Relaxed point defects in Li3Ga3SiTe4Se4 (P2)

Each is one defect in a periodic cell, named by the atoms that it adds and removes. Nearby atoms may have rearranged, and its site needn't be the most stable one. Unless it was free, the lattice is the bulk crystal's, which may come from another functional.

Se in place of one Li atom (Ga12Li11Se17Si4Te16, charge -2, atomic moments summing to 0.6 μB), loosely relaxed in r2SCAN+rVV10:
60
Lattice="0.0727 10.7185 6.2518 -0.0727 10.7185 -6.2518 -11.8939 0 6.2525" pbc="T T T"
Se -1.625 9.551 -4.679
Ga -0.115 8.195 -3.381
Ga -3.019 10.89 -3.185
Te -1.468 6.685 -1.691
Te -1.476 12.402 -1.705
Se -4.179 9.48 -1.578
Se -4.557 14.688 -1.391
Li -5.914 10.681 -0.088
Si -3.023 13.566 -0.108
Li -0.023 0.141 0.002
Si -2.971 2.828 -0.022
Ga -5.948 5.332 0
Li -8.969 8.408 0.027
Li -2.751 8.273 0.092
Se -1.51 14.672 1.187
Se -1.485 3.988 1.272
Se -7.424 14.717 1.368
Te -4.448 6.732 1.602
Te -4.483 12.371 1.553
Te -4.348 17.39 1.625
Se -7.409 9.555 1.706
Te -10.444 12.45 1.654
Se -1.434 9.594 1.789
Li -2.947 4.978 3.099
Ga -5.926 8.238 3.123
Ga -8.964 10.854 3.071
Ga -2.978 10.885 3.112
Li -2.883 15.587 3.13
Li -8.826 15.863 3.127
Li -8.852 5.131 3.158
Ga -5.654 18.932 3.294
Se -10.582 9.505 4.214
Se -4.53 9.66 4.48
Te -1.402 12.445 4.517
Te -1.475 6.724 4.619
Te -7.508 1.557 4.667
Te -7.329 17.532 4.695
Te -7.441 6.946 4.827
Se -10.295 14.674 4.82
Se -10.308 4.018 4.936
Te -7.466 12.077 4.854
Se -4.424 14.653 4.909
Ga -11.866 16.022 6.111
Ga -11.855 5.368 6.219
Li -3.048 8.418 6.161
Li -7.544 9.498 6.167
Si -8.848 2.885 6.284
Ga -5.889 5.41 6.272
Li -11.772 10.815 6.322
Si -8.913 13.575 6.293
Se -9.784 9.626 7.259
Se -7.367 14.699 7.581
Te -4.428 12.198 7.681
Te -10.387 17.371 7.74
Te -10.367 6.74 7.845
Te -10.441 12.737 8.059
Se -6.656 9.991 8.457
Ga -8.959 10.693 9.282
Ga -11.835 8.237 9.41
Se -10.415 9.525 10.894

Se in place of one Ga atom (Ga11Li12Se17Si4Te16, charge +3), loosely relaxed in r2SCAN+rVV10:
60
Lattice="0.0727 10.7185 6.2518 -0.0727 10.7185 -6.2518 -11.8939 0 6.2525" pbc="T T T"
Se -1.613 9.543 -4.436
Ga -3.055 10.91 -3.059
Se -4.541 9.592 -1.681
Te -1.452 12.313 -1.538
Te -2.005 16.973 -1.548
Te -1.396 6.829 -1.442
Se -3.983 15.154 -1.108
Si -2.955 2.884 0.001
Ga -5.99 5.393 -0.001
Li -8.957 8.421 -0.022
Li -3.01 8.429 0.012
Li -5.977 10.752 0.007
Ga -0.116 15.967 0.073
Li -0.127 21.381 0.057
Si -2.787 13.532 0.187
Se -7.97 15.144 1.094
Se -1.405 3.943 1.3
Te -4.438 6.745 1.578
Te -10.512 12.324 1.554
Te -4.551 12.446 1.589
Se -1.346 14.549 1.591
Te -4.457 1.775 1.719
Se -7.432 9.593 1.675
Te -4.442 17.536 1.728
Se -1.448 9.663 1.836
Li -3.486 4.4 2.64
Li -9.027 5.08 2.985
Ga -5.933 8.28 3.027
Ga -11.929 8.243 3.124
Se 0.026 8.271 3.132
Ga -8.911 10.906 3.062
Ga -3.091 10.948 3.225
Ga -5.965 18.992 3.219
Li -2.864 15.808 3.264
Li -8.377 15.08 3.602
Se -10.354 9.54 4.437
Te -7.445 6.809 4.514
Se -4.528 9.567 4.53
Te -7.432 12.477 4.544
Se -10.543 3.813 4.649
Te -1.464 12.323 4.646
Te -7.353 1.697 4.666
Te -7.466 17.45 4.657
Se -10.479 14.662 4.947
Se -4.399 14.698 4.944
Si -9.108 2.8 6.062
Ga -11.767 5.238 6.164
Ga -5.897 5.77 6.241
Li -8.865 8.395 6.24
Li -11.773 10.637 6.209
Li -2.953 8.415 6.254
Li -5.91 10.905 6.266
Si -8.941 13.594 6.251
Se -7.423 14.688 7.56
Te -10.49 17.546 7.694
Te -9.869 6.22 7.785
Te -10.37 12.318 7.851
Se -7.309 9.557 7.975
Ga -8.75 10.935 9.279
Se -10.393 9.665 10.68

Se in place of one Ga atom (Ga11Li12Se17Si4Te16, charge +1), loosely relaxed in r2SCAN+rVV10:
60
Lattice="0.0727 10.7185 6.2518 -0.0727 10.7185 -6.2518 -11.8939 0 6.2525" pbc="T T T"
Se -1.538 9.553 -4.512
Ga -0.137 8.152 -3.136
Ga -3.021 10.87 -3.125
Se -4.51 9.538 -1.772
Te -1.615 6.705 -1.57
Te -1.506 12.368 -1.624
Se -4.504 14.654 -1.331
Li -5.903 10.767 -0.06
Si -2.993 2.786 -0.003
Ga -5.967 5.375 0.025
Ga -0.018 5.377 -0.031
Li -9 8.408 -0.027
Li -2.997 8.46 -0.001
Li -11.95 10.754 0.021
Si -2.993 13.578 -0.001
Ga -0.017 16.087 0.021
Li -0.09 10.769 0.063
Se -1.434 3.882 1.294
Se -7.498 14.726 1.318
Se -1.482 14.654 1.33
Te -4.488 1.626 1.637
Te -4.371 6.701 1.568
Te -10.463 6.754 1.603
Se -7.273 9.444 1.636
Te -4.483 12.369 1.621
Te -4.454 17.454 1.572
Te -10.588 12.577 1.709
Se -1.481 9.535 1.769
Li -2.896 4.943 3.143
Li -8.937 5.039 3.123
Ga -5.851 8.151 3.134
Ga 0.018 8.204 3.136
Se -8.943 10.829 3.127
Ga -2.967 10.87 3.122
Li -3.016 15.663 3.107
Li -8.941 15.804 3.124
Ga -5.932 18.923 3.113
Se -4.45 9.551 4.509
Te -7.295 12.569 4.539
Te -7.418 6.754 4.65
Se -10.612 9.449 4.616
Te -1.426 12.345 4.61
Te -7.472 1.625 4.695
Te -1.46 6.736 4.677
Te -7.409 17.47 4.684
Se -10.432 3.975 4.89
Se -10.38 14.73 4.938
Se -4.481 14.597 4.951
Ga -5.898 5.365 6.231
Li -5.931 10.749 6.231
Si -8.877 13.637 6.249
Si -8.936 2.93 6.253
Li -8.885 8.411 6.272
Li -2.92 8.427 6.25
Se -7.377 14.688 7.602
Te -10.399 6.754 7.817
Te -10.346 12.345 7.814
Se -7.362 9.554 8.01
Ga -8.868 10.87 9.376
Se -10.375 9.557 10.744

Se in place of one Ga atom (Ga11Li12Se17Si4Te16, charge +2, atomic moments summing to 0.6 μB), relaxed in r2SCAN+rVV10:
60
Lattice="0.0727 10.7185 6.2518 -0.0727 10.7185 -6.2518 -11.8939 0 6.2525" pbc="T T T"
Se -1.586 9.55 -4.467
Ga -0.036 8.245 -3.128
Ga -3.048 10.904 -3.091
Se -4.553 9.606 -1.71
Te -1.485 12.345 -1.571
Te -1.431 6.815 -1.473
Se -4.064 15.14 -1.141
Si -2.957 2.852 -0.046
Ga -5.985 5.373 -0.002
Li -8.903 8.402 0.017
Li -3.062 8.404 -0.023
Li -5.982 10.779 0
Ga -0.073 16.014 0.005
Li -0.061 21.404 0.016
Si -2.86 13.583 0.122
Se -7.906 15.141 1.137
Se -1.452 3.915 1.296
Se -1.366 14.601 1.492
Te -4.458 6.728 1.595
Te -10.485 12.347 1.573
Te -4.57 12.481 1.582
Te -4.464 1.73 1.658
Se -7.414 9.606 1.707
Se -1.569 9.614 1.724
Te -4.443 17.535 1.666
Li -3.534 4.363 2.646
Li -9.017 5.089 3.044
Se 0.035 8.177 3.125
Ga -5.949 8.259 3.069
Ga -8.919 10.904 3.089
Ga -3.086 10.936 3.138
Li -2.878 15.809 3.205
Ga -5.945 18.977 3.18
Li -8.347 15.068 3.606
Te -1.735 6.371 4.526
Se -10.381 9.551 4.464
Se -4.5 9.569 4.507
Te -7.451 6.816 4.581
Te -1.454 12.312 4.585
Te -7.43 12.444 4.596
Te -7.437 17.444 4.649
Te -7.324 1.759 4.669
Se -10.527 3.879 4.757
Se -4.399 14.696 4.919
Se -10.438 14.633 4.953
Si -9.035 2.861 6.128
Ga -11.817 5.296 6.243
Ga -5.91 5.622 6.25
Li -2.9 8.376 6.186
Li -11.834 10.683 6.236
Li -8.921 8.375 6.313
Li -5.91 10.825 6.255
Si -8.936 13.569 6.298
Se -7.422 14.694 7.584
Te -10.46 17.533 7.722
Te -10.369 12.311 7.917
Te -10.078 6.367 7.973
Se -7.324 9.568 7.995
Ga -8.737 10.934 9.364
Se -10.254 9.613 10.779

Se in place of one Si atom (Ga12Li12Se17Si3Te16, charge +2), relaxed in r2SCAN+rVV10:
60
Lattice="0.0727 10.7185 6.2518 -0.0727 10.7185 -6.2518 -11.8939 0 6.2525" pbc="T T T"
Se -1.481 9.63 -4.474
Ga -0.051 8.215 -3.101
Ga -3.029 10.921 -3.127
Se -4.58 9.63 -1.781
Te -1.613 6.811 -1.578
Te -1.444 12.339 -1.635
Se -4.412 14.699 -1.38
Ga -0.141 5.333 -0.051
Si -2.91 13.62 -0.054
Li -8.976 8.397 -0.001
Li -3.022 8.545 0.003
Ga -5.839 16.05 0.046
Si -3.071 2.903 0.053
Li -6.05 10.618 0.079
Se -1.469 14.686 1.342
Se -1.572 3.985 1.378
Te -4.491 6.816 1.538
Te -4.416 12.313 1.518
Se -7.1 14.45 1.462
Te -4.538 1.625 1.634
Te -10.445 6.767 1.619
Te -4.371 17.522 1.583
Te -10.558 12.303 1.672
Se -7.513 9.505 1.825
Se -1.423 9.542 1.765
Li -9.077 4.951 3.145
Li -2.955 5.202 3.124
Ga -2.952 10.842 3.126
Li -8.8 15.663 3.105
Li -2.951 15.765 3.129
Ga -5.936 18.932 3.098
Ga -5.989 8.151 3.161
Ga -8.954 10.855 3.207
Se -4.483 9.544 4.488
Te -7.315 1.574 4.581
Se -10.457 9.539 4.555
Te -7.431 12.41 4.62
Te -7.435 17.484 4.632
Te -1.421 6.812 4.711
Te -1.49 12.316 4.732
Se -10.778 3.733 4.788
Te -7.423 6.616 4.758
Se -10.397 14.726 4.922
Se -4.44 14.688 4.91
Li -2.89 8.536 6.249
Li -5.921 10.744 6.204
Ga -5.927 16.112 6.233
Li -11.823 21.341 6.178
Se -8.897 2.898 6.252
Li -8.904 8.368 6.251
Li -11.88 10.743 6.303
Si -8.902 13.639 6.253
Ga -11.877 16.111 6.271
Se -7.407 14.728 7.584
Te -10.379 6.614 7.746
Se -7.348 9.537 7.945
Te -10.372 12.411 7.888
Ga -11.814 8.147 9.344
Ga -8.851 10.852 9.297
Se -10.293 9.505 10.68

Se in place of one Si atom (Ga12Li12Se17Si3Te16, charge +1, atomic moments summing to 0.6 μB), relaxed in r2SCAN+rVV10:
60
Lattice="0.0727 10.7185 6.2518 -0.0727 10.7185 -6.2518 -11.8939 0 6.2525" pbc="T T T"
Se -1.489 9.612 -4.478
Ga -0.062 8.212 -3.096
Ga -3.028 10.906 -3.127
Se -4.569 9.612 -1.776
Te -1.615 6.808 -1.574
Te -1.452 12.341 -1.641
Se -4.41 14.691 -1.348
Ga -0.121 5.337 -0.057
Si -3.062 2.864 0.027
Li -8.975 8.408 0
Li -3.023 8.535 0.01
Si -2.921 13.581 -0.028
Li -6.031 10.65 0.067
Ga -5.861 16.056 0.055
Se -1.572 3.973 1.348
Se -1.465 14.673 1.343
Te -4.489 6.805 1.549
Se -7.133 14.561 1.509
Te -4.53 1.624 1.639
Te -10.455 6.775 1.607
Te -4.409 12.296 1.555
Te -4.367 17.522 1.576
Te -10.56 12.319 1.681
Se -7.508 9.523 1.811
Se -1.415 9.525 1.767
Li -9.051 4.984 3.132
Li -2.954 5.163 3.125
Ga -2.953 10.817 3.126
Li -8.828 15.698 3.118
Li -2.953 15.756 3.128
Ga -5.923 18.928 3.095
Ga -6 8.157 3.157
Ga -8.974 10.854 3.201
Se -4.492 9.526 4.486
Te -7.314 1.595 4.571
Se -10.453 9.517 4.56
Te -7.431 12.392 4.618
Te -7.425 17.492 4.645
Se -10.744 3.844 4.741
Te -7.422 6.622 4.735
Te -1.42 6.803 4.701
Te -1.499 12.299 4.697
Se -10.391 14.722 4.93
Se -4.445 14.675 4.909
Li -2.888 8.53 6.243
Li -5.918 10.738 6.213
Ga -5.918 16.101 6.233
Se -8.9 2.939 6.251
Li -8.903 8.342 6.25
Li -11.885 10.738 6.291
Si -8.901 13.614 6.253
Ga -11.886 16.1 6.271
Se -7.412 14.724 7.576
Te -10.381 6.621 7.768
Se -7.352 9.514 7.943
Te -10.373 12.392 7.887
Ga -11.801 8.155 9.348
Ga -8.83 10.852 9.302
Se -10.296 9.524 10.694
Li -11.772 10.654 12.439

Te in place of one Li atom (Ga12Li11Se16Si4Te17, charge +1), loosely relaxed in r2SCAN+rVV10:
60
Lattice="0.0727 10.7185 6.2518 -0.0727 10.7185 -6.2518 -11.8939 0 6.2525" pbc="T T T"
Se -1.622 9.481 -4.649
Ga -0.222 8.012 -3.337
Ga -2.962 10.844 -3.147
Se -4.486 9.566 -1.744
Te -1.625 6.668 -1.644
Te -1.456 12.29 -1.585
Se -4.475 14.658 -1.341
Ga -0.014 5.407 -0.069
Li -0.004 0.048 0.02
Si -2.967 2.861 -0.032
Li -9 8.383 0.007
Li -2.927 8.466 -0.031
Li -5.977 10.698 0.028
Si -2.985 13.54 -0.045
Ga -5.975 16.028 -0.003
Se -1.471 4.005 1.284
Se -1.496 14.674 1.264
Se -7.442 14.702 1.442
Te -4.422 6.753 1.499
Te -4.466 17.469 1.547
Te -4.47 12.356 1.61
Te -10.475 12.457 1.644
Te -4.399 1.686 1.662
Se -7.439 9.451 1.738
Se -1.421 9.583 1.735
Ga -9.014 10.784 2.92
Li -8.915 4.9 3.074
Li -2.998 4.997 3.067
Ga -5.937 8.082 3.141
Ga -2.95 10.874 3.106
Li -3.042 15.625 3.064
Li -8.934 15.877 3.095
Ga -5.867 18.855 3.218
Se -10.833 9.69 4.14
Se -4.435 9.496 4.445
Te -7.411 6.568 4.6
Te -1.379 6.672 4.556
Te -1.419 12.36 4.608
Te -7.421 17.45 4.709
Te -7.382 1.729 4.751
Se -4.492 14.55 4.884
Se -10.326 14.61 4.869
Se -10.358 4.02 4.968
Te -7.736 11.765 5.051
Li -2.92 8.307 6.108
Ga -11.869 16.002 6.167
Ga -5.87 16.027 6.229
Si -8.873 2.951 6.332
Te -9.07 9.318 6.262
Li -5.602 10.575 6.397
Li -11.75 10.836 6.437
Si -8.97 13.595 6.384
Se -7.332 14.613 7.576
Te -10.335 6.909 7.705
Te -10.373 17.356 7.788
Te -10.467 12.632 8.13
Se -7.232 9.783 8.285
Ga -11.837 8.27 9.363
Ga -8.927 11.057 9.559
Se -10.36 9.561 10.797

Te in place of one Li atom (Ga12Li11Se16Si4Te17, charge +3), loosely relaxed in r2SCAN+rVV10:
60
Lattice="0.0727 10.7185 6.2518 -0.0727 10.7185 -6.2518 -11.8939 0 6.2525" pbc="T T T"
Se -1.625 9.582 -4.623
Ga -0.258 8.049 -3.373
Ga -3.03 10.896 -3.127
Te -1.665 6.708 -1.683
Te -1.539 12.486 -1.709
Se -4.434 9.581 -1.633
Se -4.536 14.786 -1.248
Ga -0.035 5.399 -0.211
Li -0.395 10.591 -0.218
Li -0.035 0.104 -0.007
Si -2.986 2.891 -0.009
Li -8.973 8.406 -0.004
Li -5.952 10.822 0.002
Si -3.001 13.609 0.004
Li -3.073 8.267 0.123
Ga -5.95 16.12 0.203
Se -1.45 4.067 1.242
Se -1.368 14.585 1.283
Se -7.529 14.745 1.418
Te -10.491 12.495 1.596
Te -4.446 1.764 1.702
Te -4.595 6.597 1.719
Se -7.421 9.538 1.676
Te -4.495 12.452 1.653
Te -4.319 17.427 1.675
Se -1.543 9.551 1.76
Ga -8.978 10.883 2.889
Li -2.958 4.877 3.122
Li -8.907 5.185 3.125
Ga -5.919 8.303 3.133
Ga 0.006 8.303 3.115
Ga -2.956 10.967 3.124
Li -2.956 15.433 3.123
Li -8.976 15.899 3.119
Ga -5.726 18.767 3.366
Se -10.722 9.647 4.16
Te -1.322 6.597 4.524
Se -4.371 9.552 4.487
Te -1.419 12.454 4.594
Te -7.388 1.778 4.651
Te -7.43 17.423 4.746
Se -10.348 4.026 4.826
Te -7.426 6.97 4.849
Te -7.445 11.862 4.838
Se -10.308 14.51 4.85
Se -4.544 14.587 4.963
Li -2.839 8.27 6.124
Si -8.903 2.972 6.25
Te -8.905 9.243 6.249
Si -8.904 13.427 6.249
Ga -11.802 15.955 6.168
Ga -6.008 15.954 6.329
Li -5.522 10.587 6.466
Se -7.502 14.51 7.649
Te -10.383 6.967 7.652
Te -10.361 11.861 7.658
Te -10.376 17.427 7.748
Se -7.087 9.645 8.338
Ga -8.83 10.883 9.61
Se -10.385 9.538 10.824

Te in place of one Li atom (Ga12Li11Se16Si4Te17, charge -1), loosely relaxed in r2SCAN+rVV10:
60
Lattice="0.0727 10.7185 6.2518 -0.0727 10.7185 -6.2518 -11.8939 0 6.2525" pbc="T T T"
Se -1.907 8.959 -3.949
Ga -3.159 10.817 -2.979
Se -4.676 9.52 -1.598
Te -1.506 12.323 -1.647
Te -1.413 6.572 -1.461
Se -4.461 14.715 -1.358
Li -9.109 8.577 -0.054
Si -2.977 2.873 -0.026
Li -2.958 8.372 -0.038
Li -6.119 10.775 0.021
Si -2.983 13.581 -0.048
Ga 0 16.083 -0.034
Se -7.445 14.658 1.318
Se -1.479 14.673 1.291
Se -1.444 3.825 1.389
Te -10.408 12.177 1.427
Te -10.435 6.766 1.549
Te -4.496 12.368 1.543
Te -4.451 17.452 1.549
Te -4.451 1.618 1.595
Te -4.454 6.739 1.555
Se -7.479 9.511 1.737
Se -1.456 9.528 1.732
Ga -2.948 10.907 3.046
Li -8.951 5.025 3.097
Li -2.942 5.003 3.054
Ga -5.935 8.227 3.072
Ga -8.921 10.912 3.096
Li -8.903 15.741 3.113
Li -2.931 15.731 3.122
Ga -5.935 18.9 3.127
Ga -11.784 8.08 3.339
Se -4.462 9.584 4.416
Te -1.444 12.608 4.372
Te -7.323 1.689 4.522
Te -7.401 6.728 4.618
Te -1.416 6.698 4.586
Se -10.363 9.58 4.563
Te -7.378 12.39 4.591
Te -7.496 17.511 4.668
Se -10.398 14.676 4.887
Se -4.427 14.753 4.94
Se -10.329 3.957 4.962
Li -2.954 8.412 6.055
Si -8.822 2.794 6.226
Ga -5.916 5.351 6.249
Li -8.827 8.388 6.243
Li -5.854 10.755 6.19
Si -8.887 13.583 6.205
Ga -5.95 16.129 6.231
Li -11.89 10.742 6.273
Ga -11.812 5.24 6.397
Te -1.259 10.48 6.427
Se -7.41 14.699 7.545
Te -10.33 12.359 7.836
Te -10.314 6.768 7.865
Se -7.257 9.529 7.921
Ga -8.761 10.84 9.296
Ga -11.792 8.272 9.408
Se -10.367 9.735 10.67

Te in place of one Li atom (Ga12Li11Se16Si4Te17, charge -3), loosely relaxed in r2SCAN+rVV10:
60
Lattice="0.0727 10.7185 6.2518 -0.0727 10.7185 -6.2518 -11.8939 0 6.2525" pbc="T T T"
Se -1.656 9.48 -4.63
Ga -0.134 8.118 -3.331
Ga -3.034 10.802 -3.118
Te -1.454 6.487 -1.721
Te -1.49 12.414 -1.735
Se -4.633 14.647 -1.459
Se -4.015 9.387 -1.42
Si -3.072 13.564 -0.183
Ga -0.006 16.107 -0.191
Li -8.948 8.508 -0.104
Li -5.926 10.545 -0.127
Ga -5.982 16.099 0.018
Si -3.112 2.717 0.066
Ga -0.023 5.255 0.138
Li -2.583 8.111 0.128
Se -1.612 14.759 1.074
Se -1.609 3.854 1.346
Se -7.443 14.698 1.395
Te -4.512 12.353 1.507
Te -4.474 6.714 1.601
Te -10.476 12.371 1.61
Te -4.247 17.196 1.637
Se -1.41 9.643 1.725
Se -7.465 9.547 1.769
Li -8.889 16.021 3.033
Li -2.975 5.012 3.126
Ga -5.978 8.178 3.131
Ga -9.047 10.831 3.147
Ga -2.99 10.881 3.067
Li -8.954 5.168 3.176
Li -2.88 15.345 3.201
Ga -5.382 18.779 3.372
Se -10.688 9.503 4.305
Se -4.518 9.596 4.45
Te -1.467 6.802 4.534
Te -1.505 12.446 4.544
Te -7.497 1.527 4.65
Te -7.545 12.33 4.718
Te -7.257 17.509 4.696
Se -10.323 14.806 4.775
Te -7.456 6.959 4.887
Se -10.326 4.002 5.011
Se -4.511 14.571 4.969
Li -3.069 8.355 6.201
Li -6.632 10.085 6.226
Si -8.848 2.859 6.295
Li -0.063 10.816 6.255
Si -9.02 13.683 6.309
Ga -5.931 16.005 6.297
Li -11.717 10.975 6.411
Te -9.309 9.886 7.127
Se -7.431 14.7 7.642
Te -10.377 6.872 7.654
Te -4.555 11.972 7.737
Te -10.377 17.456 7.666
Te -10.67 13.098 8.105
Se -6.533 9.748 8.7
Ga -11.784 8.294 9.316
Ga -9.212 11.121 9.315
Se -10.495 9.649 10.843

Te in place of one Li atom (Ga12Li11Se16Si4Te17, charge +2, atomic moments summing to 0.6 μB), loosely relaxed in r2SCAN+rVV10:
60
Lattice="0.0727 10.7185 6.2518 -0.0727 10.7185 -6.2518 -11.8939 0 6.2525" pbc="T T T"
Se -1.63 9.536 -4.634
Ga -0.259 8.034 -3.347
Ga -2.999 10.869 -3.131
Te -1.652 6.663 -1.671
Se -4.459 9.563 -1.688
Te -1.492 12.395 -1.658
Se -4.507 14.719 -1.31
Ga -0.022 5.375 -0.154
Li -0.004 0.047 -0.006
Si -2.976 2.868 -0.017
Li -8.98 8.409 -0.006
Li -2.989 8.358 0.037
Li -5.958 10.746 0.023
Li -0.074 10.78 0.005
Si -2.993 13.576 -0.031
Ga -5.951 16.059 0.104
Se -1.455 4.022 1.263
Se -1.449 14.662 1.255
Se -7.486 14.708 1.419
Te -4.504 6.674 1.607
Te -4.481 12.406 1.627
Te -10.484 12.469 1.615
Te -4.392 17.448 1.612
Te -4.422 1.737 1.697
Se -7.441 9.507 1.724
Se -1.475 9.567 1.726
Ga -9.014 10.835 2.929
Li -2.965 4.945 3.092
Li -8.937 5.065 3.09
Ga -5.916 8.219 3.13
Ga -2.937 10.927 3.101
Li -3.018 15.523 3.089
Li -8.945 15.87 3.107
Ga -5.804 18.811 3.289
Se -10.779 9.643 4.184
Te -1.358 6.652 4.535
Se -4.392 9.539 4.461
Te -1.412 12.4 4.609
Te -7.368 1.722 4.698
Te -7.389 6.749 4.709
Te -7.432 17.436 4.727
Se -10.35 3.995 4.882
Se -10.314 14.562 4.868
Se -4.522 14.555 4.927
Te -7.632 11.794 4.998
Li -2.885 8.292 6.118
Ga -11.836 15.995 6.153
Si -8.879 2.936 6.274
Te -8.971 9.225 6.265
Ga -5.939 15.989 6.274
Li -5.538 10.617 6.419
Si -8.981 13.519 6.377
Se -7.411 14.576 7.623
Te -10.371 6.877 7.685
Te -10.384 17.416 7.76
Te -10.497 12.375 8.005
Se -7.141 9.717 8.286
Ga -11.855 8.284 9.345
Ga -8.884 10.985 9.535
Se -10.353 9.541 10.779

Te in place of one Li atom (Ga12Li11Se16Si4Te17, charge -2, atomic moments summing to 0.5 μB), relaxed in r2SCAN+rVV10:
60
Lattice="0.0727 10.7185 6.2518 -0.0727 10.7185 -6.2518 -11.8939 0 6.2525" pbc="T T T"
Se -1.903 9.171 -4.031
Ga -3.287 10.847 -2.905
Se -4.709 9.434 -1.558
Te -1.549 12.294 -1.593
Te -1.455 6.554 -1.539
Se -4.469 14.769 -1.345
Li -2.98 8.277 -0.054
Li -9.048 8.525 -0.047
Li -6.117 10.768 0.014
Si -3.011 13.605 -0.041
Si -2.85 2.441 0.085
Ga 0.001 5.2 0.112
Se -7.433 14.661 1.327
Se -1.541 14.77 1.271
Se -1.389 3.756 1.401
Te -10.369 12.183 1.503
Te -4.5 12.358 1.535
Te -4.453 6.686 1.559
Te -10.46 6.792 1.557
Te -4.461 17.504 1.572
Se -1.451 9.433 1.655
Se -7.439 9.488 1.753
Te -4.621 1.711 1.886
Li -2.904 4.959 3.015
Ga -2.828 10.947 2.967
Li -8.935 5.061 3.104
Ga -5.842 8.245 3.087
Ga -8.862 10.888 3.127
Li -8.936 15.718 3.102
Ga -6.019 18.902 3.126
Li -3.061 15.647 3.192
Ga -11.873 8.138 3.289
Te -1.172 12.645 3.994
Se -4.388 9.665 4.403
Te -7.349 1.691 4.534
Se -10.387 9.577 4.544
Te -1.419 6.749 4.602
Te -7.369 6.774 4.623
Te -7.343 12.372 4.622
Te -7.53 17.473 4.659
Se -10.426 14.644 4.872
Se -10.3 3.983 4.97
Se -4.347 14.571 5.074
Li -2.885 8.523 6.119
Ga -5.885 16.044 6.145
Si -8.83 2.796 6.249
Li -8.871 8.372 6.232
Te -1.303 10.852 6.24
Si -8.881 13.579 6.204
Ga -11.88 16.097 6.196
Ga -5.913 5.391 6.273
Li -11.884 10.732 6.291
Li -5.781 10.812 6.299
Se -7.448 14.751 7.524
Te -10.343 6.717 7.821
Te -10.367 12.405 7.843
Se -7.34 9.548 7.924
Ga -8.827 10.875 9.313
Ga -11.782 8.24 9.358
Se -10.352 9.649 10.683

Te in place of one Ga atom (Ga11Li12Se16Si4Te17, charge +3), relaxed in r2SCAN+rVV10:
60
Lattice="0.0727 10.7185 6.2518 -0.0727 10.7185 -6.2518 -11.8939 0 6.2525" pbc="T T T"
Se -1.61 9.557 -4.431
Ga -3.062 10.917 -3.059
Se -4.543 9.585 -1.693
Te -1.476 12.333 -1.534
Te -2.038 16.966 -1.545
Te -1.369 6.834 -1.42
Se -4.05 15.105 -1.091
Si -2.948 2.887 0.002
Ga -5.987 5.394 0.001
Li -8.944 8.432 -0.015
Li -3.027 8.423 0.007
Li -5.979 10.74 0.002
Ga -0.138 15.96 0.078
Li -0.114 21.386 0.058
Si -2.836 13.52 0.199
Se -7.908 15.088 1.08
Se -1.389 3.939 1.299
Te -10.493 12.33 1.537
Te -4.439 6.74 1.589
Te -4.595 12.444 1.609
Se -1.381 14.547 1.59
Te -4.458 1.784 1.714
Se -7.425 9.587 1.69
Te -4.448 17.519 1.72
Se -1.52 9.697 1.786
Li -3.458 4.412 2.66
Li -9.033 5.111 2.976
Ga -5.935 8.27 3.048
Te 0.035 8.122 3.123
Ga -11.926 8.257 3.128
Ga -8.905 10.915 3.061
Ga -3.126 10.968 3.232
Ga -5.963 18.984 3.203
Li -2.853 15.835 3.278
Li -8.428 15.123 3.588
Se -10.357 9.562 4.438
Te -7.445 6.801 4.532
Se -4.526 9.563 4.544
Te -7.442 12.503 4.54
Te -7.3 1.712 4.636
Se -10.509 3.809 4.649
Te -1.466 12.319 4.644
Te -7.461 17.456 4.661
Se -10.504 14.66 4.944
Se -4.388 14.707 4.947
Si -9.061 2.782 6.044
Ga -11.741 5.224 6.166
Ga -5.903 5.712 6.247
Li -8.864 8.401 6.226
Li -11.793 10.662 6.198
Si -8.951 13.608 6.249
Li -2.963 8.413 6.28
Li -5.916 10.923 6.254
Se -7.432 14.699 7.559
Te -10.511 17.557 7.678
Te -9.826 6.212 7.781
Te -10.355 12.312 7.855
Se -7.304 9.554 7.957
Ga -8.703 10.958 9.272
Se -10.314 9.7 10.721

Te in place of one Ga atom (Ga11Li12Se16Si4Te17, charge +1), loosely relaxed in r2SCAN+rVV10:
60
Lattice="0.0727 10.7185 6.2518 -0.0727 10.7185 -6.2518 -11.8939 0 6.2525" pbc="T T T"
Se -1.532 9.56 -4.506
Ga -0.192 8.129 -3.101
Ga -3.019 10.877 -3.129
Se -4.498 9.534 -1.778
Te -1.68 6.66 -1.587
Te -1.513 12.391 -1.631
Se -4.514 14.654 -1.333
Ga -0.039 5.389 -0.053
Li -8.972 8.376 -0.059
Li -5.852 10.809 -0.098
Si -2.995 2.786 -0.002
Ga -5.951 5.382 0.049
Li -2.997 8.448 0
Si -2.993 13.595 -0.001
Ga -0.011 16.099 0.031
Li -0.138 10.809 0.097
Se -1.436 3.885 1.282
Se -7.518 14.736 1.286
Se -1.472 14.655 1.332
Se -7.143 9.37 1.508
Te -4.489 1.628 1.639
Te -4.31 6.654 1.582
Te -10.48 6.795 1.614
Te -4.474 12.39 1.628
Te -4.449 17.451 1.564
Te -10.645 12.645 1.667
Se -1.491 9.532 1.776
Li -8.939 5.11 3.125
Ga -5.796 8.126 3.099
Ga 0.01 8.198 3.139
Te -8.947 10.754 3.121
Ga -2.967 10.876 3.127
Li -3.047 15.62 3.084
Li -8.941 15.778 3.124
Ga -5.924 18.916 3.111
Li -2.866 4.902 3.166
Se -4.454 9.558 4.503
Te -7.401 6.792 4.639
Te -1.427 12.348 4.611
Te -7.245 12.634 4.584
Te -7.481 1.628 4.688
Te -1.465 6.733 4.685
Se -10.737 9.373 4.743
Te -7.386 17.438 4.667
Se -10.437 4.018 4.851
Se -4.484 14.599 4.963
Se -10.368 14.737 4.961
Si -8.959 2.952 6.212
Ga -5.902 5.379 6.22
Li -5.928 10.747 6.239
Li -11.88 0.035 6.265
Li -8.909 8.377 6.307
Li -2.92 8.439 6.251
Si -8.856 13.673 6.288
Se -7.371 14.729 7.651
Te -10.42 6.72 7.834
Te -10.328 12.344 7.813
Se -7.363 9.543 8.01
Ga -8.869 10.858 9.378
Se -10.375 9.543 10.745
